Relaxed structures from a DFT study of one Bi atom on free-standing pristine monolayer 1H-MoTe2

They can include metastable forms and reference structures, such as a clean host or a free molecule. Learned potentials proposed many of the starting structures, and made any amorphous part.

A slab (BiMo21Te42, net moment 1 μB), relaxed in r2SCAN+rVV10:
64
Lattice="15.928 3.0653 0 -10.6187 12.2614 0 0 0 18" pbc="T T F"
Te 1.773 1.039 5.872
Te 5.304 1.021 5.904
Te -3.544 4.096 5.888
Te -0.003 4.085 5.909
Te 3.539 4.093 5.887
Te 7.077 4.088 5.885
Te 10.619 4.087 5.9
Te 14.151 4.108 5.862
Te 1.763 7.148 5.889
Te -5.316 7.159 5.911
Te -1.772 7.154 5.892
Te 5.307 7.157 5.905
Te 8.851 7.15 5.884
Te -7.067 10.216 5.866
Te -3.535 10.218 5.888
Te 0.004 10.218 5.909
Te 3.528 10.206 5.874
Te 7.087 10.209 5.869
Te -1.776 13.284 5.884
Te 1.75 13.278 5.859
Te 5.308 13.283 5.932
Mo -0.005 2.018 7.686
Mo 3.523 2.057 7.688
Mo 7.085 2.051 7.686
Mo -1.784 5.117 7.692
Mo 1.78 5.113 7.691
Mo 5.309 5.1 7.688
Mo 8.838 5.114 7.686
Mo 12.402 5.12 7.684
Mo -3.53 8.184 7.692
Mo 0 8.161 7.693
Mo 3.517 8.181 7.689
Mo 7.098 8.186 7.684
Mo 10.612 8.164 7.69
Mo -5.312 11.219 7.684
Mo -1.78 11.249 7.689
Mo 5.313 11.165 7.677
Mo -8.781 11.273 7.673
Mo 1.792 11.258 7.687
Mo 8.819 11.259 7.69
Mo 0.001 14.287 7.681
Mo 3.464 14.345 7.658
Te 5.305 13.287 9.352
Te 1.774 1.028 9.495
Te 5.307 1.02 9.47
Te -0.004 4.078 9.473
Te 3.542 4.091 9.491
Te 7.079 4.087 9.488
Te 10.619 4.085 9.468
Te 14.149 4.083 9.494
Te 1.766 7.148 9.496
Te 8.847 7.149 9.49
Te -5.32 7.16 9.473
Te -1.773 7.154 9.494
Te 5.31 7.157 9.47
Te 12.384 7.154 9.49
Te -7.078 10.224 9.503
Te -3.539 10.221 9.492
Te 0.006 10.225 9.472
Te 3.535 10.211 9.498
Te 7.078 10.212 9.502
Te -1.771 13.288 9.487
Te 1.769 13.293 9.496
Bi 5.328 13.248 12.141

A slab (BiMo21Te42, net moment 1 μB), relaxed in r2SCAN+rVV10:
64
Lattice="15.928 3.0653 0 -10.6187 12.2614 0 0 0 18" pbc="T T F"
Te 1.766 1.021 5.75
Te -3.541 4.092 5.738
Te -0.003 4.082 5.748
Te 3.537 4.09 5.736
Te 7.077 4.085 5.736
Te 10.615 4.085 5.736
Te 1.764 7.149 5.742
Te -5.312 7.157 5.743
Te -1.772 7.152 5.746
Te 5.307 7.154 5.737
Te 8.849 7.152 5.736
Te -7.084 10.222 5.747
Te -3.542 10.219 5.745
Te -0.001 10.218 5.746
Te 3.533 10.215 5.738
Te 7.081 10.217 5.735
Te -5.306 13.281 5.738
Te -1.766 13.282 5.743
Te 1.773 13.284 5.747
Te 14.158 4.086 5.75
Te 5.308 13.285 5.75
Mo -0.002 2.042 7.55
Mo 3.548 2.05 7.529
Mo 7.081 2.043 7.535
Mo 10.62 2.045 7.54
Mo -1.773 5.107 7.542
Mo 1.768 5.106 7.54
Mo 5.308 5.11 7.532
Mo 8.845 5.108 7.532
Mo 12.376 5.115 7.529
Mo -3.542 8.175 7.541
Mo -0.002 8.173 7.541
Mo 3.535 8.172 7.535
Mo 7.079 8.174 7.532
Mo 10.616 8.177 7.535
Mo -8.851 11.241 7.55
Mo -5.312 11.241 7.542
Mo -1.771 11.24 7.541
Mo 1.77 11.24 7.542
Mo 5.308 11.227 7.529
Mo 8.844 11.241 7.54
Mo 3.538 14.305 7.55
Te 1.778 1.028 9.338
Te 5.312 1.026 9.333
Te -0.002 4.089 9.342
Te 3.544 4.089 9.332
Te 7.077 4.088 9.329
Te 10.613 4.091 9.332
Te 14.147 4.092 9.337
Te -5.314 7.152 9.334
Te -1.773 7.152 9.337
Te 1.769 7.15 9.335
Te 5.309 7.152 9.328
Te 8.846 7.151 9.328
Te 12.381 7.154 9.334
Te -7.079 10.217 9.342
Te -3.541 10.219 9.337
Te -0.001 10.217 9.337
Te 3.539 10.212 9.333
Te 7.076 10.212 9.332
Te -1.77 13.285 9.334
Te 1.766 13.282 9.342
Te 5.308 13.272 9.337
Bi -0.002 0.001 12.265

A slab (BiMo21Te42, net moment 1 μB), relaxed in r2SCAN+rVV10:
64
Lattice="15.928 3.0653 0 -10.6187 12.2614 0 0 0 18" pbc="T T F"
Te -7.054 10.213 5.846
Te 7.099 10.198 5.842
Te 1.773 1.032 5.869
Te -3.541 4.096 5.876
Te -0.002 4.078 5.902
Te 3.54 4.094 5.871
Te 7.077 4.084 5.872
Te 10.618 4.089 5.887
Te 14.146 4.114 5.851
Te 1.765 7.145 5.875
Te 8.852 7.147 5.872
Te -5.314 7.163 5.906
Te -1.764 7.155 5.878
Te 5.31 7.154 5.892
Te -3.524 10.217 5.875
Te 0.015 10.221 5.904
Te 3.537 10.208 5.873
Te -5.314 13.276 5.897
Te -1.774 13.282 5.874
Te 1.75 13.282 5.863
Te 5.308 13.285 5.979
Mo -0.017 2.013 7.684
Mo 7.087 2.047 7.675
Mo 3.523 2.063 7.674
Mo -1.781 5.12 7.681
Mo 1.782 5.111 7.68
Mo 5.312 5.097 7.674
Mo 8.837 5.112 7.673
Mo 12.399 5.121 7.674
Mo -3.518 8.187 7.681
Mo 0.006 8.16 7.683
Mo 3.52 8.171 7.676
Mo 7.1 8.189 7.673
Mo 10.616 8.161 7.677
Mo 5.353 11.138 7.666
Mo -5.305 11.205 7.676
Mo -1.774 11.249 7.681
Mo -8.746 11.262 7.664
Mo 1.792 11.26 7.689
Mo 8.808 11.261 7.679
Mo -0.007 14.295 7.674
Mo 3.446 14.376 7.671
Te 1.779 1.024 9.483
Te -3.543 4.092 9.479
Te -0.002 4.08 9.463
Te 3.544 4.091 9.481
Te 7.078 4.085 9.476
Te 10.614 4.091 9.461
Te 14.139 4.104 9.506
Te 1.771 7.146 9.486
Te 8.849 7.147 9.476
Te -5.316 7.161 9.453
Te -1.766 7.154 9.485
Te 5.313 7.152 9.458
Te -7.063 10.214 9.504
Te -3.53 10.219 9.484
Te 0.009 10.22 9.467
Te 3.552 10.202 9.486
Te 7.092 10.203 9.507
Te -5.313 13.279 9.454
Te -1.774 13.288 9.479
Te 1.75 13.298 9.499
Bi 5.281 13.288 9.46
Te 5.158 13.284 12.158

A slab (BiMo21Te42, net moment 1 μB), relaxed in r2SCAN+rVV10:
64
Lattice="15.928 3.0653 0 -10.6187 12.2614 0 0 0 18" pbc="T T F"
Te 5.502 13.164 6.032
Te 7.17 10.105 6.103
Te -6.981 10.19 6.104
Te 1.77 1.113 6.174
Te 3.578 4.115 6.249
Te -3.496 4.166 6.217
Te 1.783 7.16 6.246
Te 3.481 10.178 6.187
Te -1.829 13.203 6.224
Te 7.168 4.054 6.29
Te 0.013 4.166 6.27
Te -5.294 7.132 6.267
Te 5.365 7.127 6.263
Te 8.935 7.061 6.267
Te -1.75 7.162 6.265
Te -3.53 10.186 6.252
Te -0.059 10.193 6.271
Te -5.303 13.272 6.275
Te 14.26 4.1 6.398
Te 1.812 13.186 6.398
Te 10.818 3.963 6.49
Mo 5.382 11.064 7.845
Mo -8.681 11.294 7.848
Mo 3.522 2.062 8.028
Mo 3.562 8.173 8.023
Mo 7.172 8.161 8.023
Mo -5.319 11.178 8.027
Mo 8.792 11.264 7.973
Mo 7.103 2.006 8.078
Mo 0.099 2.185 8.098
Mo 1.808 5.146 8.058
Mo 5.363 5.075 8.057
Mo 8.915 5.069 8.112
Mo -1.773 5.155 8.091
Mo 10.651 8.149 8.069
Mo -3.524 8.17 8.058
Mo 0.007 8.166 8.07
Mo 1.699 11.091 8.107
Mo -1.822 11.217 8.098
Mo 12.537 5.419 8.158
Mo -0.195 14.01 8.163
Mo 12.853 2.793 8.308
Bi 4.864 13.545 9.122
Te 1.787 0.957 9.808
Te 3.57 4.082 9.847
Te -5.372 7.187 9.799
Te 5.364 7.157 9.808
Te -7.175 10.211 9.794
Te 3.63 10.236 9.799
Te 7.056 10.254 9.792
Te -5.351 13.248 9.817
Te 10.761 4.004 9.861
Te 7.118 4.058 9.877
Te 0.054 4.198 9.897
Te 8.885 7.135 9.874
Te -1.764 7.185 9.88
Te 1.827 7.184 9.855
Te -0.069 10.147 9.914
Te -3.604 10.177 9.875
Te -3.536 4.264 9.993
Te 14.25 4.356 10.043
Te -1.925 13.184 10.004
Te 1.588 13.071 10.052
Te 5.07 13.337 11.968

A slab (BiMo21Te42, net moment 1 μB), relaxed in r2SCAN+rVV10:
64
Lattice="15.928 3.0653 0 -10.6187 12.2614 0 0 0 18" pbc="T T F"
Te 5.764 12.949 6.721
Te 0.014 4.212 7.14
Te -3.529 4.292 7.109
Te -1.942 13.199 7.1
Te 5.255 1.01 7.18
Te 3.515 4.068 7.209
Te 7.081 4.056 7.224
Te 14.144 4.34 7.187
Te -5.264 7.149 7.164
Te 5.344 7.104 7.188
Te 8.913 7.088 7.182
Te -1.728 7.205 7.191
Te 1.82 7.192 7.222
Te 7.189 10.092 7.24
Te -6.946 10.154 7.173
Te -3.533 10.186 7.207
Te -0.03 10.206 7.163
Te 3.589 10.228 7.228
Te 1.595 13.175 7.197
Te 1.71 0.937 7.299
Te 10.701 4.039 7.275
Mo 3.539 2.021 9
Mo 7.029 1.984 9
Mo 0.017 2.288 9
Mo 12.648 2.923 9
Mo 1.759 5.141 9
Mo 5.293 5.081 9
Mo 8.878 5.083 9
Mo -1.759 5.193 9
Mo 12.413 5.518 9
Mo 7.15 8.029 9
Mo -6.96 8.133 9
Mo -3.522 8.143 9
Mo 0.014 8.223 9
Mo 3.628 8.176 9
Mo 10.633 8.213 9
Mo -8.739 10.985 9
Mo 1.723 11.101 9
Mo -5.275 11.249 9
Mo -1.784 11.23 9
Mo 5.444 11.217 9
Bi 4.403 13.9 9
Mo -0.327 14.078 9
Te 1.71 0.937 10.701
Te 10.701 4.039 10.726
Te 5.255 1.01 10.82
Te 3.515 4.068 10.791
Te 7.08 4.056 10.777
Te 14.144 4.34 10.814
Te -5.264 7.149 10.836
Te 5.344 7.104 10.813
Te 8.913 7.088 10.818
Te -1.728 7.205 10.809
Te 1.82 7.192 10.779
Te 7.189 10.092 10.76
Te -6.946 10.154 10.827
Te -3.533 10.186 10.793
Te -0.03 10.206 10.837
Te 3.589 10.227 10.773
Te 1.595 13.175 10.804
Te 0.014 4.212 10.86
Te -3.529 4.292 10.891
Te -1.943 13.199 10.9
Te 5.764 12.949 11.279

A slab (BiMo21Te42, net moment 1 μB), relaxed in r2SCAN+rVV10:
64
Lattice="15.928 3.0653 0 -10.6187 12.2614 0 0 0 18" pbc="T T F"
Bi -7.095 12.26 5.734
Te 1.744 1.026 8.664
Te 5.303 1.026 8.664
Te -0.021 4.088 8.668
Te 3.524 4.088 8.66
Te 7.069 4.087 8.669
Te 10.603 4.087 8.673
Te 14.138 4.09 8.669
Te -5.326 7.145 8.669
Te 5.295 7.149 8.667
Te -1.788 7.151 8.667
Te 1.753 7.151 8.665
Te 8.835 7.15 8.673
Te 12.372 7.15 8.673
Te -7.094 10.205 8.664
Te -3.554 10.215 8.66
Te -0.015 10.218 8.665
Te 3.525 10.215 8.665
Te 7.065 10.21 8.668
Te -1.781 13.286 8.668
Te 1.755 13.284 8.667
Te 5.292 13.281 8.659
Mo -0.026 2.049 10.472
Mo 3.524 2.041 10.452
Mo 7.074 2.048 10.472
Mo 10.606 2.042 10.467
Mo -1.786 5.11 10.467
Mo 1.753 5.106 10.46
Mo 5.293 5.104 10.462
Mo 8.834 5.109 10.47
Mo 12.371 5.106 10.47
Mo -3.558 8.174 10.462
Mo -0.017 8.174 10.461
Mo 3.524 8.172 10.461
Mo 7.062 8.17 10.467
Mo 10.604 8.172 10.47
Mo -8.863 11.238 10.452
Mo -5.326 11.239 10.452
Mo -1.786 11.24 10.46
Mo 1.755 11.238 10.461
Mo 5.295 11.238 10.46
Mo 8.834 11.226 10.472
Mo 3.527 14.305 10.461
Te 1.755 1.019 12.251
Te 5.292 1.02 12.252
Te -0.016 4.091 12.264
Te 3.522 4.081 12.254
Te 7.062 4.089 12.265
Te 10.603 4.084 12.265
Te 14.141 4.083 12.266
Te 5.29 7.147 12.259
Te -5.322 7.15 12.266
Te -1.787 7.156 12.259
Te 1.754 7.15 12.256
Te 8.832 7.152 12.265
Te 12.374 7.151 12.265
Te -7.095 10.218 12.251
Te -3.559 10.22 12.254
Te -0.016 10.217 12.256
Te 3.525 10.216 12.256
Te 7.059 10.214 12.263
Te -1.781 13.279 12.264
Te 1.759 13.28 12.259
Te 5.299 13.283 12.254

A slab (BiMo21Te42, net moment 1 μB), relaxed in r2SCAN+rVV10:
64
Lattice="15.928 3.0653 0 -10.6187 12.2614 0 0 0 18" pbc="T T F"
Te -3.551 4.247 5.871
Te 14.245 4.306 5.883
Te -0.087 10.159 5.95
Te 1.626 13.089 5.875
Te -1.92 13.186 5.861
Te 1.764 1.012 5.997
Te 10.772 3.986 6.029
Te 3.546 4.096 5.99
Te 7.114 4.06 5.968
Te 0.016 4.197 5.961
Te 8.876 7.121 5.968
Te -5.395 7.185 6.038
Te -1.799 7.188 5.979
Te 1.78 7.179 5.982
Te 5.33 7.154 6.005
Te -7.171 10.212 6.006
Te -3.623 10.191 5.977
Te 3.557 10.21 6
Te 7.054 10.231 5.99
Te -5.358 13.267 5.994
Te 4.989 13.456 6.607
Mo 12.852 2.787 7.655
Mo 8.908 5.063 7.743
Mo 12.517 5.419 7.726
Mo -0.205 14.011 7.719
Mo 7.082 2.007 7.764
Mo 3.516 2.056 7.791
Mo 0.099 2.19 7.765
Mo 5.345 5.083 7.773
Mo -1.802 5.157 7.771
Mo 1.778 5.152 7.784
Mo -3.571 8.177 7.792
Mo -0.023 8.17 7.783
Mo 3.533 8.173 7.795
Mo 7.131 8.167 7.78
Mo 10.625 8.157 7.778
Mo 1.688 11.083 7.765
Mo -5.363 11.222 7.785
Mo -1.84 11.219 7.763
Mo 8.742 11.264 7.841
Mo 5.338 11.07 7.878
Mo -8.735 11.322 7.901
Te 10.796 3.966 9.4
Te 14.248 4.165 9.522
Te 1.743 13.158 9.528
Te 5.289 1.024 9.573
Te 1.76 1.087 9.649
Te 3.56 4.107 9.576
Te 7.141 4.06 9.55
Te -3.534 4.187 9.647
Te -0.001 4.18 9.588
Te -5.354 7.148 9.572
Te 5.339 7.137 9.559
Te 8.887 7.082 9.565
Te -1.79 7.174 9.587
Te 1.769 7.169 9.593
Te -3.592 10.204 9.583
Te -0.083 10.183 9.592
Te 3.503 10.191 9.63
Te -1.868 13.205 9.636
Te 7.086 10.141 9.685
Te -7.103 10.205 9.704
Bi 5.282 13.31 9.832
Te 6.989 12.867 12.139
